Relaxed point defects in InRhO3 (P21/c)

Each is one defect in a periodic cell, named by the atoms that it adds and removes. Nearby atoms may have rearranged, and its site needn't be the most stable one. Unless it was free, the lattice is the bulk crystal's, which may come from another functional.

One Rh vacancy (In16O48Rh15, charge -3), loosely relaxed in r2SCAN:
79
Lattice="7.4231 0 -7.6159 7.6109 -7.5986 -0.0012 -7.6109 -7.5986 0.0012" pbc="T T T"
Rh 3.636 -3.808 -7.612
Rh 7.438 -7.602 -7.515
O 6.652 -13.284 -7.371
O 6.674 -5.681 -7.399
O 9.308 -4.549 -7.35
O 9.33 -12.152 -7.284
O 1.671 -7.344 -6.93
O 3.355 -9.495 -6.811
O 11.064 -9.495 -6.847
O 9.321 -7.389 -6.791
In 5.366 -9.639 -5.966
In 9.157 -9.5 -5.897
O -0.833 -7.995 -5.879
In 5.434 -2 -5.895
In 1.349 -9.309 -5.758
O 4.466 -11.772 -5.703
O 7.239 -10.623 -5.71
O 6.617 -7.924 -5.654
O 11.524 -6.895 -5.714
O 3.881 -6.838 -5.739
O 4.468 -4.084 -5.7
O 7.227 -3.137 -5.69
In 9.667 -5.623 -5.564
In 5.736 -5.8 -5.501
In 5.838 -13.622 -5.381
In 1.857 -5.79 -5.45
O 7.75 -5.755 -4.654
O 1.831 -11.151 -4.579
O 1.837 -3.594 -4.58
O 0.035 -5.576 -4.467
O 9.372 -8.405 -4.105
O 1.921 -8.154 -4.135
O 4.488 -9.486 -4.041
O 4.417 -1.888 -4.036
Rh 3.711 -11.399 -3.809
Rh 7.505 -11.323 -3.808
Rh 3.782 -7.582 -3.825
Rh 7.516 -7.6 -3.809
Rh 11.252 -7.618 -3.795
Rh 7.53 -3.879 -3.81
Rh 3.711 -3.8 -3.808
O 2.936 -13.312 -3.577
O 3.007 -5.713 -3.583
O -2.108 -7.047 -3.481
O 5.661 -6.794 -3.513
O -0.222 -9.625 -3.15
O 5.592 -11.647 -3.04
O 7.285 -9.445 -2.966
O 5.587 -4.006 -3.038
In -2.045 -9.408 -2.167
In 1.586 -9.176 -2.236
In 5.368 -9.576 -2.055
In 1.688 -1.801 -2.116
O 8.418 -7.275 -1.965
O 0.184 -12.174 -1.906
O 2.958 -11.026 -1.914
O -4.068 -8.361 -1.878
O 3.511 -8.304 -1.905
In -1.536 -5.89 -1.859
O 0.196 -4.464 -1.927
O 2.955 -3.516 -1.917
In 2.058 -13.158 -1.652
O 0.646 -7.204 -1.737
In 5.877 -5.698 -1.722
In 1.99 -5.601 -1.724
O 5.713 -7.811 -0.827
O -3.542 -5.705 -0.805
O 3.97 -5.704 -0.772
O -1.858 -7.855 -0.686
O -1.906 -10.645 -0.334
O -1.885 -3.052 -0.268
O 0.771 -9.514 -0.247
O 0.75 -1.919 -0.219
Rh 7.596 -7.598 -0.103
Rh 0 -11.399 0
Rh -3.805 -7.6 0
Rh 3.806 -7.6 -0.001
Rh 0 -3.8 0
Rh 3.788 -3.793 -0.006

One Rh vacancy (In16O48Rh15, charge -2, atomic moments summing to 1 μB), loosely relaxed in r2SCAN:
79
Lattice="7.4231 0 -7.6159 7.6109 -7.5986 -0.0012 -7.6109 -7.5986 0.0012" pbc="T T T"
Rh 3.638 -3.808 -7.612
Rh 7.44 -7.604 -7.519
O 6.66 -13.285 -7.373
O 6.683 -5.684 -7.397
O 9.33 -12.145 -7.281
O 9.306 -4.543 -7.346
O 1.671 -7.343 -6.932
O 3.355 -9.494 -6.813
O 11.067 -9.495 -6.848
O 9.321 -7.389 -6.793
In 5.364 -9.641 -5.969
In 9.164 -9.5 -5.895
O -0.83 -7.995 -5.884
In 5.433 -2.003 -5.896
In 1.355 -9.306 -5.762
O 4.462 -11.772 -5.704
O 7.241 -10.623 -5.71
O 6.626 -7.923 -5.661
O 11.523 -6.899 -5.713
O 3.879 -6.842 -5.738
O 4.469 -4.083 -5.7
O 7.235 -3.138 -5.691
In 9.667 -5.624 -5.566
In 1.857 -5.785 -5.454
In 5.729 -5.802 -5.508
In 5.832 -13.617 -5.387
O 1.83 -11.143 -4.566
O 7.746 -5.752 -4.642
O 1.833 -3.588 -4.568
O 0.032 -5.569 -4.461
O 9.378 -8.395 -4.101
O 1.925 -8.151 -4.129
O 4.488 -9.484 -4.04
O 4.417 -1.884 -4.033
Rh 3.711 -11.399 -3.808
Rh 7.5 -11.324 -3.809
Rh 3.778 -7.584 -3.826
Rh 7.516 -7.6 -3.809
Rh 11.255 -7.616 -3.793
Rh 7.535 -3.877 -3.809
Rh 3.711 -3.8 -3.808
O 2.936 -13.314 -3.578
O 3.007 -5.717 -3.585
O -2.113 -7.049 -3.487
O 5.656 -6.804 -3.517
O -0.219 -9.63 -3.156
O 5.593 -11.654 -3.052
O 7.289 -9.448 -2.978
O 5.591 -4.013 -3.05
In -2.045 -9.414 -2.162
In 1.592 -9.18 -2.23
In 5.367 -9.576 -2.053
In 1.695 -1.798 -2.11
O 8.409 -7.276 -1.958
O 0.182 -12.174 -1.907
O 2.961 -11.026 -1.913
O -4.066 -8.356 -1.878
O 3.512 -8.3 -1.905
In -1.543 -5.893 -1.855
O 0.189 -4.462 -1.925
O 2.955 -3.518 -1.917
O 0.643 -7.204 -1.732
In 5.87 -5.699 -1.724
In 1.991 -5.598 -1.723
In 2.06 -13.157 -1.649
O 5.713 -7.81 -0.825
O -3.542 -5.705 -0.804
O 3.968 -5.704 -0.771
O -1.858 -7.856 -0.685
O -1.906 -10.652 -0.336
O -1.882 -3.058 -0.272
O 0.763 -9.513 -0.245
O 0.74 -1.917 -0.221
Rh 7.594 -7.595 -0.101
Rh 0 -11.399 0
Rh -3.805 -7.6 0
Rh 3.805 -7.6 -0.001
Rh 0 -3.8 0
Rh 3.787 -3.793 -0.005

One In vacancy (In15O48Rh16, charge -3), loosely relaxed in r2SCAN:
79
Lattice="7.4231 0 -7.6159 7.6109 -7.5986 -0.0012 -7.6109 -7.5986 0.0012" pbc="T T T"
Rh 7.417 -11.394 -7.607
Rh 7.395 -7.605 -7.611
Rh 11.279 -7.558 -7.596
Rh 14.993 -7.578 -7.6
O 6.65 -5.695 -7.403
O 6.651 -13.25 -7.316
O 9.314 -12.132 -7.343
O 9.33 -4.538 -7.331
O 11.033 -9.486 -6.891
O 1.699 -7.371 -6.852
O 3.416 -9.477 -6.844
O 9.286 -7.355 -6.835
In 5.415 -2.003 -6.044
In 1.515 -9.454 -5.864
In 9.148 -9.436 -5.887
In 5.385 -9.623 -5.843
O 4.375 -11.698 -5.73
O 7.257 -10.654 -5.708
O -0.933 -7.902 -5.712
O 6.694 -7.92 -5.713
O 3.933 -6.903 -5.747
O 11.54 -6.876 -5.678
O 4.463 -4.113 -5.71
O 7.234 -3.078 -5.677
In 2.025 -5.662 -5.564
In 5.745 -5.811 -5.489
In 9.637 -5.642 -5.535
In 5.726 -13.355 -5.364
O 0.14 -5.731 -4.564
O 7.717 -5.695 -4.574
O 1.877 -3.554 -4.6
O 1.822 -11.146 -4.524
O 1.833 -8.333 -4.091
O 9.436 -8.341 -4.098
O 4.497 -1.891 -4.073
O 4.452 -9.478 -4.001
Rh -0.101 -11.406 -3.786
Rh 7.549 -11.379 -3.824
Rh 3.733 -11.348 -3.783
Rh -0.096 -7.642 -3.81
Rh 3.745 -7.604 -3.787
Rh 7.508 -7.646 -3.8
Rh 3.729 -3.791 -3.816
Rh 3.713 -0.036 -3.796
O 2.971 -13.323 -3.571
O 2.986 -5.7 -3.612
O -1.995 -6.997 -3.466
O 5.617 -6.855 -3.548
O 5.635 -11.957 -3.439
O 7.351 -9.523 -3.065
O -0.254 -9.531 -3
O 5.587 -4.035 -3.004
In -2.187 -9.542 -2.069
In 1.757 -9.345 -2.104
In 1.625 -1.826 -2.114
O 0.168 -12.152 -1.899
O 2.993 -11.073 -1.904
O -4.11 -8.386 -1.887
O 3.211 -7.87 -1.855
O 0.599 -7.25 -1.909
O 8.327 -7.289 -1.889
O 0.193 -4.516 -1.923
O 2.965 -3.516 -1.924
In -1.692 -5.711 -1.781
In 2.018 -13.184 -1.688
In 5.91 -5.805 -1.723
In 2.045 -5.674 -1.69
O -1.891 -7.827 -0.774
O -3.601 -5.707 -0.799
O 5.715 -7.769 -0.742
O 4.019 -5.654 -0.725
O -1.892 -10.623 -0.25
O -1.88 -3.093 -0.321
O 0.755 -9.513 -0.234
O 0.72 -1.91 -0.187
Rh -3.812 -11.372 -0.006
Rh -3.802 -7.608 -0.013
Rh -3.758 -3.786 -0.035
Rh -0.026 -3.805 -0.001

One In vacancy (In15O48Rh16, charge -2, atomic moments summing to 1 μB), loosely relaxed in r2SCAN:
79
Lattice="7.4231 0 -7.6159 7.6109 -7.5986 -0.0012 -7.6109 -7.5986 0.0012" pbc="T T T"
Rh 7.421 -11.398 -7.607
Rh 7.397 -7.604 -7.607
Rh 11.279 -7.559 -7.6
Rh 14.992 -7.579 -7.603
Rh 7.394 -3.804 -7.615
O 6.653 -5.695 -7.399
O 6.656 -13.252 -7.318
O 9.319 -12.128 -7.343
O 9.327 -4.532 -7.329
O 11.041 -9.484 -6.892
O 1.698 -7.374 -6.851
O 3.42 -9.476 -6.838
O 9.288 -7.356 -6.836
In 5.419 -2.006 -6.034
In 5.402 -9.62 -5.891
In 1.508 -9.452 -5.867
In 9.159 -9.44 -5.891
O 4.384 -11.687 -5.728
O 7.26 -10.652 -5.706
O -0.928 -7.901 -5.712
O 6.689 -7.917 -5.709
O 3.932 -6.911 -5.733
O 11.539 -6.878 -5.685
O 4.457 -4.116 -5.712
O 7.239 -3.082 -5.675
In 2.02 -5.665 -5.568
In 5.745 -5.808 -5.489
In 9.636 -5.645 -5.54
In 5.727 -13.36 -5.375
O 0.139 -5.715 -4.551
O 7.724 -5.707 -4.561
O 1.867 -3.564 -4.59
O 1.83 -11.148 -4.52
O 1.836 -8.335 -4.083
O 9.43 -8.344 -4.092
O 4.478 -1.895 -4.07
O 4.416 -9.473 -4.031
Rh -0.096 -11.41 -3.784
Rh 7.542 -11.363 -3.816
Rh 3.737 -11.323 -3.784
Rh 7.5 -7.651 -3.797
Rh -0.095 -7.636 -3.809
Rh 3.751 -7.626 -3.771
Rh 3.725 -3.801 -3.816
Rh 3.712 -0.032 -3.797
O 2.996 -13.3 -3.574
O 2.995 -5.725 -3.608
O -1.995 -6.993 -3.471
O 5.617 -6.857 -3.543
O 5.637 -11.959 -3.445
O 7.337 -9.526 -3.087
O -0.259 -9.529 -3.01
O 5.588 -4.037 -3.017
In -2.188 -9.542 -2.072
In 1.736 -9.348 -2.094
In 1.634 -1.816 -2.101
O 0.172 -12.153 -1.897
O 2.998 -11.064 -1.906
O -4.104 -8.374 -1.885
O 3.217 -7.889 -1.855
O 8.328 -7.298 -1.893
O 0.599 -7.246 -1.903
O 0.186 -4.507 -1.921
O 2.962 -3.516 -1.925
In -1.689 -5.721 -1.775
In 2.022 -13.185 -1.688
In 5.908 -5.794 -1.718
In 2.036 -5.664 -1.684
O -1.89 -7.832 -0.766
O -3.6 -5.706 -0.798
O 5.714 -7.764 -0.745
O 4.011 -5.655 -0.729
O -1.892 -10.635 -0.265
O -1.877 -3.087 -0.319
O 0.752 -9.513 -0.228
O 0.714 -1.91 -0.191
Rh -3.813 -11.374 -0.005
Rh -3.801 -7.606 -0.007
Rh -3.752 -3.784 -0.036

One interstitial O atom (In16O49Rh16, charge -2), loosely relaxed in r2SCAN:
81
Lattice="7.4231 0 -7.6159 7.6109 -7.5986 -0.0012 -7.6109 -7.5986 0.0012" pbc="T T T"
Rh 11.224 -7.643 -7.599
Rh 3.612 -3.83 -7.589
Rh 7.398 -3.812 -7.611
Rh 11.196 -3.809 -7.589
Rh 3.419 -7.648 -7.526
O 6.636 -13.28 -7.419
O 6.755 -5.726 -7.438
O 9.32 -12.162 -7.297
O 9.288 -4.529 -7.301
O 3.258 -9.538 -6.793
O 11.036 -9.537 -6.807
O 1.502 -7.336 -6.786
O 9.338 -7.46 -6.615
In 5.383 -9.554 -6.017
In 5.38 -2.037 -5.9
In 9.103 -9.504 -5.823
In 1.393 -9.421 -5.808
O -0.962 -7.927 -5.795
O 4.409 -11.679 -5.699
O 7.199 -10.695 -5.706
O 6.767 -7.95 -5.653
O 3.767 -6.898 -5.687
O 11.482 -6.865 -5.731
O 4.47 -4.162 -5.695
O 7.2 -3.107 -5.689
In 5.684 -13.388 -5.563
In 5.704 -5.981 -5.619
In 1.906 -5.69 -5.481
In 9.575 -5.646 -5.522
O 7.655 -5.724 -4.594
O 1.815 -3.622 -4.559
O 1.797 -11.177 -4.55
O -0.009 -5.714 -4.525
O 4.444 -9.498 -4.075
O 1.737 -8.292 -4.058
O 9.402 -8.397 -4.028
O 4.482 -1.872 -3.981
Rh 3.686 -11.398 -3.806
Rh 7.478 -11.404 -3.804
Rh -0.319 -7.64 -3.776
Rh 3.686 -7.625 -3.785
Rh 7.509 -7.615 -3.791
Rh 11.275 -7.604 -3.827
Rh 3.735 -3.796 -3.806
Rh 7.473 -3.845 -3.805
O -2.157 -6.789 -3.667
O 2.918 -13.322 -3.57
O 5.58 -6.877 -3.559
O 2.988 -5.711 -3.585
O -0.277 -9.598 -3.058
O 5.561 -11.613 -3.036
O 7.337 -9.518 -3.016
O 5.572 -4.004 -3.019
In 1.721 -9.399 -2.159
In 5.439 -9.557 -2.08
In 1.693 -1.757 -2.054
O 0.175 -12.168 -1.92
O 2.959 -11.147 -1.893
In -2.132 -9.409 -1.928
O 3.626 -8.441 -1.888
O -4.069 -8.311 -1.87
O 8.339 -7.297 -1.89
O 0.167 -4.523 -1.924
O 2.989 -3.462 -1.9
O -0.884 -7.597 -1.834
In -1.763 -5.718 -1.753
In 5.859 -5.741 -1.777
In 2.058 -5.456 -1.711
In 2.017 -13.225 -1.643
O 1.414 -7.341 -1.571
O 5.704 -7.812 -0.822
O -3.605 -5.748 -0.709
O 4.001 -5.721 -0.734
O -1.907 -10.772 -0.31
O -1.913 -3.087 -0.283
O 0.847 -9.561 -0.226
O 0.679 -1.907 -0.201
Rh 0.262 -7.583 -0.068
Rh 0.002 -11.425 -0.007
O -2.174 -8.14 -0.04
Rh 7.53 -7.594 -0.025

One interstitial O atom (In16O49Rh16, charge -1, atomic moments summing to 1 μB), loosely relaxed in r2SCAN:
81
Lattice="7.4231 0 -7.6159 7.6109 -7.5986 -0.0012 -7.6109 -7.5986 0.0012" pbc="T T T"
Rh 11.203 -7.641 -7.598
Rh 3.607 -3.824 -7.589
Rh 7.393 -3.815 -7.612
Rh 11.191 -3.812 -7.584
Rh 3.502 -7.636 -7.522
O 6.658 -13.297 -7.424
O 6.69 -5.721 -7.437
O 9.315 -12.158 -7.304
O 9.278 -4.534 -7.302
O 3.298 -9.529 -6.789
O 11.025 -9.531 -6.81
O 1.57 -7.344 -6.835
O 9.289 -7.451 -6.673
In 5.392 -9.592 -5.976
In 5.383 -2.037 -5.904
In 9.096 -9.501 -5.828
In 1.42 -9.43 -5.813
O -0.938 -7.934 -5.786
O 4.405 -11.689 -5.695
O 7.208 -10.704 -5.706
O 3.8 -6.887 -5.678
O 11.459 -6.872 -5.733
O 4.461 -4.148 -5.695
O 7.205 -3.106 -5.692
In 5.68 -13.396 -5.583
O 6.786 -7.954 -5.635
In 5.713 -5.934 -5.562
In 1.92 -5.687 -5.496
In 9.573 -5.648 -5.526
O 7.664 -5.722 -4.581
O 1.816 -3.619 -4.562
O 1.798 -11.173 -4.547
O -0.001 -5.71 -4.541
O 4.438 -9.491 -4.059
O 1.731 -8.279 -4.058
O 9.412 -8.39 -4.035
O 4.482 -1.871 -3.988
Rh 3.682 -11.394 -3.805
Rh 7.488 -11.403 -3.805
Rh -0.313 -7.623 -3.78
Rh 3.684 -7.619 -3.78
Rh 7.524 -7.615 -3.778
Rh 11.284 -7.599 -3.823
Rh 3.728 -3.794 -3.807
Rh 7.477 -3.839 -3.805
O -2.154 -6.767 -3.685
O 2.922 -13.32 -3.574
O 2.978 -5.71 -3.583
O 5.586 -6.889 -3.537
O -0.278 -9.586 -3.061
O 5.563 -11.586 -3.048
O 7.349 -9.518 -3.01
O 5.571 -4.014 -3.028
In 1.714 -9.409 -2.156
In 5.441 -9.539 -2.075
In 1.716 -1.757 -2.058
In -2.137 -9.464 -1.951
O 0.168 -12.166 -1.921
O 2.958 -11.14 -1.892
O 3.603 -8.425 -1.885
O -4.034 -8.31 -1.858
O -0.923 -7.578 -1.868
O 8.352 -7.305 -1.882
O 0.163 -4.528 -1.924
O 2.995 -3.465 -1.897
In -1.787 -5.669 -1.78
In 5.853 -5.74 -1.765
In 2.012 -13.212 -1.655
In 2.05 -5.46 -1.71
O 1.339 -7.347 -1.523
O 5.7 -7.818 -0.784
O -3.614 -5.745 -0.718
O 3.986 -5.724 -0.73
O -1.916 -10.797 -0.308
O -1.917 -3.082 -0.285
O 0.794 -9.559 -0.231
O 0.701 -1.923 -0.2
Rh 0.135 -7.6 -0.075
Rh -0.004 -11.432 -0.008
O -2.075 -8.214 -0.027
Rh 7.559 -7.606 -0.021

One interstitial Rh atom (In16O48Rh17, charge +3), loosely relaxed in r2SCAN:
81
Lattice="7.4231 0 -7.6159 7.6109 -7.5986 -0.0012 -7.6109 -7.5986 0.0012" pbc="T T T"
Rh 3.675 -3.788 -7.608
Rh 11.171 -3.807 -7.59
O 6.62 -13.268 -7.419
O 6.699 -5.67 -7.424
O 9.274 -4.577 -7.445
O 9.317 -12 -7.319
O 1.693 -7.118 -7.088
O 9.316 -7.505 -6.96
O 11.096 -9.496 -6.874
O 3.425 -9.437 -6.862
In 9.155 -9.577 -5.952
In 1.452 -8.939 -6.008
In 5.387 -9.591 -5.919
In 5.438 -1.99 -5.933
O -0.845 -7.922 -5.75
O 3.855 -6.843 -5.759
O 4.451 -11.686 -5.7
O 7.218 -10.665 -5.716
O 6.656 -7.889 -5.748
O 11.583 -6.973 -5.734
O 4.473 -4.069 -5.691
O 7.306 -3.071 -5.682
Rh 1.793 -11.46 -5.644
In 2.005 -5.576 -5.57
In 5.73 -13.418 -5.508
In 5.701 -5.819 -5.546
In 9.516 -6.349 -5.307
O 0.09 -5.684 -4.591
O 7.623 -5.697 -4.518
O 1.833 -3.559 -4.528
O 9.425 -8.342 -4.168
O 1.802 -8.168 -4.134
O 4.429 -9.492 -4.024
O 4.51 -1.89 -4.022
O 1.816 -10.766 -3.881
Rh 3.694 -11.421 -3.774
Rh 7.5 -11.39 -3.838
Rh -3.838 -7.646 -3.774
Rh -0.112 -7.567 -3.8
Rh 3.719 -7.575 -3.834
Rh 7.45 -7.637 -3.818
Rh 3.737 -3.779 -3.812
Rh -0.127 -11.391 -3.729
O 3.012 -5.689 -3.632
O 2.969 -13.346 -3.505
O -2.008 -6.872 -3.529
O 5.593 -6.889 -3.54
O 5.571 -11.684 -3.146
O 7.316 -9.525 -3.054
O 5.582 -4.062 -3.08
O -0.293 -9.485 -3.013
In 1.697 -1.779 -2.165
In 5.404 -9.544 -2.081
In 1.709 -9.339 -2.116
In -2.178 -9.535 -2.044
O 8.302 -7.284 -1.966
O 0.168 -4.525 -1.957
O 0.141 -12.136 -1.893
O -4.07 -8.341 -1.893
O 3.526 -8.289 -1.924
O 0.704 -7.283 -1.91
O 2.971 -3.501 -1.907
O 3.094 -11.056 -1.847
In 5.845 -5.759 -1.763
In -1.712 -5.747 -1.756
In 2.017 -5.617 -1.797
In 2 -13.183 -1.598
O -1.874 -7.819 -0.77
O 5.716 -7.834 -0.795
O -3.599 -5.682 -0.775
O 3.946 -5.705 -0.767
O -1.969 -10.713 -0.293
O 0.686 -9.528 -0.262
O -1.851 -3.082 -0.303
O 0.728 -1.875 -0.286
Rh 7.569 -7.543 -0.098
Rh 0.023 -3.79 -0.073
Rh -0.058 -11.393 -0.016
Rh -3.772 -7.561 -0.046
Rh -0.019 -7.611 -0.029
Rh 3.828 -7.617 -0.035

One interstitial Rh atom (In16O48Rh17, charge +2, atomic moments summing to 1 μB), loosely relaxed in r2SCAN:
81
Lattice="7.4231 0 -7.6159 7.6109 -7.5986 -0.0012 -7.6109 -7.5986 0.0012" pbc="T T T"
Rh 3.674 -3.785 -7.597
O 9.29 -4.553 -7.5
O 6.616 -13.265 -7.404
O 6.708 -5.674 -7.426
O 9.322 -12.019 -7.316
O 1.692 -7.134 -7.075
O 9.314 -7.506 -6.952
O 11.104 -9.491 -6.858
O 3.419 -9.438 -6.889
In 9.158 -9.575 -5.954
In 1.449 -8.968 -6.004
In 5.37 -9.601 -5.915
In 5.458 -2.009 -5.924
O 3.864 -6.842 -5.757
O 4.411 -11.683 -5.706
O 7.214 -10.653 -5.709
O -0.854 -7.92 -5.746
O 6.651 -7.889 -5.746
O 11.577 -6.968 -5.731
O 4.492 -4.072 -5.695
Rh 9.418 -3.876 -5.684
O 7.344 -3.075 -5.683
In 2.002 -5.586 -5.569
In 5.711 -13.393 -5.499
In 5.716 -5.816 -5.544
In 9.513 -6.341 -5.296
O 0.085 -5.687 -4.601
O 1.832 -3.563 -4.559
O 7.623 -5.691 -4.5
O 9.422 -8.341 -4.165
O 1.801 -8.172 -4.136
O 4.428 -9.488 -4.016
O 4.508 -1.893 -4.026
O 1.796 -10.799 -3.901
Rh 7.506 -11.395 -3.841
Rh -3.839 -7.645 -3.775
Rh -0.115 -7.565 -3.8
Rh 3.718 -7.575 -3.832
Rh 7.445 -7.635 -3.814
Rh 3.728 -3.782 -3.821
Rh -0.143 -11.38 -3.691
Rh 3.695 -11.414 -3.737
O 3.002 -5.691 -3.638
O 2.973 -13.348 -3.491
O -2.01 -6.869 -3.53
O 5.591 -6.884 -3.537
O 5.588 -11.67 -3.125
O 7.316 -9.528 -3.056
O -0.299 -9.473 -2.998
O 5.554 -4.042 -3.041
In 1.694 -1.779 -2.169
In 5.406 -9.551 -2.077
In 1.709 -9.353 -2.133
In -2.187 -9.543 -2.041
O 8.299 -7.282 -1.96
O 0.173 -4.54 -1.97
O 0.14 -12.141 -1.872
O -4.073 -8.34 -1.892
O 3.524 -8.295 -1.921
O 0.711 -7.292 -1.91
O 2.966 -3.497 -1.944
O 3.077 -11.055 -1.83
In 5.853 -5.753 -1.761
In -1.712 -5.739 -1.757
In 2.019 -5.626 -1.797
In 2.001 -13.181 -1.595
O -1.876 -7.812 -0.778
O 5.715 -7.83 -0.798
O -3.595 -5.674 -0.77
O 3.953 -5.713 -0.793
O -1.935 -10.681 -0.274
O 0.7 -9.532 -0.263
O -1.859 -3.07 -0.294
O 0.722 -1.872 -0.298
Rh 7.564 -7.544 -0.09
Rh 0.02 -3.791 -0.095
Rh -0.05 -11.39 -0.002
Rh -3.771 -7.558 -0.045
Rh -0.02 -7.619 -0.031
Rh 3.828 -7.618 -0.032
Rh 3.773 -3.799 -0.041

One interstitial In atom (In17O48Rh16, charge +3), loosely relaxed in r2SCAN:
81
Lattice="7.4231 0 -7.6159 7.6109 -7.5986 -0.0012 -7.6109 -7.5986 0.0012" pbc="T T T"
O 6.855 -13.294 -7.575
Rh 7.445 -3.794 -7.613
O 6.692 -5.675 -7.375
O 9.333 -4.549 -7.368
O 9.314 -12.111 -7.334
O 3.418 -9.499 -6.884
O 10.958 -9.542 -6.865
O 1.715 -7.386 -6.872
O 9.18 -7.39 -6.872
In 12.891 -6.513 -6.673
In 5.371 -9.522 -5.975
In 1.534 -9.442 -5.873
In 9.067 -9.445 -5.855
In 5.396 -2.109 -5.902
O -0.907 -7.929 -5.777
O 4.292 -11.74 -5.735
O 6.721 -7.918 -5.726
O 11.216 -6.997 -5.702
O 3.894 -6.895 -5.734
O 4.415 -4.127 -5.723
O 7.262 -3.061 -5.713
O 7.155 -10.735 -5.638
In 2.057 -5.655 -5.585
In 9.513 -5.615 -5.551
In 5.713 -5.825 -5.512
In 5.881 -12.595 -4.738
O 1.814 -11.154 -4.577
O 7.656 -5.671 -4.559
O 1.881 -3.546 -4.581
O 0.245 -5.677 -4.469
O 1.786 -8.324 -4.096
O 9.434 -8.341 -4.075
O 4.436 -9.489 -4.047
O 4.439 -1.854 -4.041
Rh 3.684 -15.178 -3.793
Rh -0.099 -11.353 -3.828
Rh 3.617 -11.36 -3.767
Rh -0.107 -7.571 -3.832
Rh 3.687 -7.608 -3.826
Rh 7.536 -7.598 -3.807
Rh 3.718 -3.784 -3.818
Rh 0.116 -3.688 -3.664
O 2.909 -13.295 -3.595
O 5.592 -6.911 -3.57
O 2.995 -5.706 -3.59
O -2.017 -6.796 -3.547
O -0.329 -9.467 -3.09
O 5.595 -3.985 -3.09
O 7.35 -9.443 -2.981
O 5.563 -11.587 -2.916
In -2.193 -9.537 -2.066
In 5.413 -9.524 -2.065
In 1.613 -9.412 -2.148
In 1.761 -1.769 -2.104
O 3.481 -8.384 -1.957
O 0.206 -12.036 -1.941
O 2.941 -11.077 -1.892
O -4.048 -8.31 -1.894
O 0.696 -7.293 -1.922
O 8.392 -7.284 -1.935
In 5.962 -5.703 -1.921
O 0.219 -4.515 -1.861
O 3.001 -3.508 -1.933
In 2.006 -13.16 -1.688
In 2.035 -5.609 -1.713
In -1.722 -5.765 -1.648
O -1.9 -7.821 -0.769
O 5.751 -7.813 -0.812
O -3.641 -5.707 -0.762
O 4.08 -5.719 -0.746
O -1.894 -10.652 -0.274
O -1.891 -3.051 -0.275
O 0.708 -9.5 -0.212
O 0.807 -1.953 -0.235
Rh 3.545 -7.732 -0.097
Rh 0.106 -0.059 -0.076
Rh 0.01 -11.368 -0.015
Rh 3.788 -11.398 -0.015
Rh -3.81 -7.603 -0.014
Rh -0.036 -7.606 -0.025
Rh 3.795 -3.784 -0.047

One interstitial In atom (In17O48Rh16, charge +1), loosely relaxed in r2SCAN:
81
Lattice="7.4231 0 -7.6159 7.6109 -7.5986 -0.0012 -7.6109 -7.5986 0.0012" pbc="T T T"
Rh 7.378 -15.185 -7.576
Rh 7.534 -11.371 -7.572
Rh 3.653 -3.841 -7.605
Rh 7.445 -3.806 -7.615
In 4.41 -12.056 -7.455
Rh 3.62 -7.551 -7.513
O 6.749 -5.702 -7.389
O 9.462 -4.375 -7.395
O 6.54 -13.188 -7.34
O 9.375 -12.206 -7.337
O 9.351 -7.31 -6.913
O 11.094 -9.531 -6.804
O 1.658 -7.386 -6.794
O 3.486 -9.3 -6.557
In 9.201 -9.461 -5.883
In 5.433 -2.055 -5.887
In 5.472 -9.61 -5.812
In 1.476 -9.442 -5.806
O 6.709 -7.882 -5.755
O 7.316 -10.653 -5.681
O -0.877 -7.961 -5.668
O 11.551 -6.869 -5.748
O 3.894 -6.821 -5.69
O 4.518 -4.106 -5.723
O 7.279 -3.089 -5.683
In 9.612 -5.636 -5.561
O 4.668 -11.769 -5.471
In 5.741 -5.794 -5.546
In 1.997 -5.677 -5.542
In 5.83 -13.547 -5.289
O 1.85 -3.615 -4.666
O 7.707 -5.68 -4.606
O 1.865 -11.203 -4.546
O 0.158 -5.748 -4.475
O 9.419 -8.285 -4.158
O 4.463 -9.528 -3.971
O 1.84 -8.367 -4.027
O 4.46 -1.92 -3.996
Rh 7.484 -7.577 -3.906
Rh 3.685 -3.833 -3.866
Rh -0.077 -11.415 -3.783
Rh 3.718 -7.631 -3.805
Rh -0.076 -3.829 -3.809
Rh 3.717 -0.05 -3.79
Rh 3.737 -11.446 -3.722
Rh -0.043 -7.662 -3.731
O 2.972 -13.362 -3.58
O 5.595 -6.897 -3.634
O 2.96 -5.754 -3.611
O -1.984 -6.991 -3.413
O 7.207 -9.491 -3.181
O 5.603 -11.678 -2.995
O -0.25 -9.546 -2.988
O 5.575 -4.057 -2.993
O 2.578 -3.543 -2.262
In 1.46 -1.677 -2.266
In 1.737 -9.448 -2.106
In -2.149 -9.56 -2.027
In 5.419 -9.623 -2.034
O 0.221 -12.114 -1.887
O 2.972 -11.146 -1.87
O 3.571 -8.413 -1.89
O 0.775 -7.339 -1.875
O 8.218 -7.226 -1.915
In 6.106 -5.898 -1.9
O 0.136 -4.563 -1.902
O -4.17 -8.415 -1.79
In 2.037 -13.217 -1.682
In -1.698 -5.78 -1.697
In 1.996 -5.596 -1.724
O 4.027 -5.962 -1.041
O 5.759 -7.886 -0.777
O -3.605 -5.721 -0.788
O -1.884 -7.821 -0.708
Rh 3.075 -2.72 -0.564
O -1.864 -3.107 -0.257
O -1.644 -10.524 -0.185
O 0.861 -9.519 -0.198
O 0.664 -1.86 -0.24
Rh 3.851 -7.689 -0.04
Rh 0.041 -7.615 -0.001
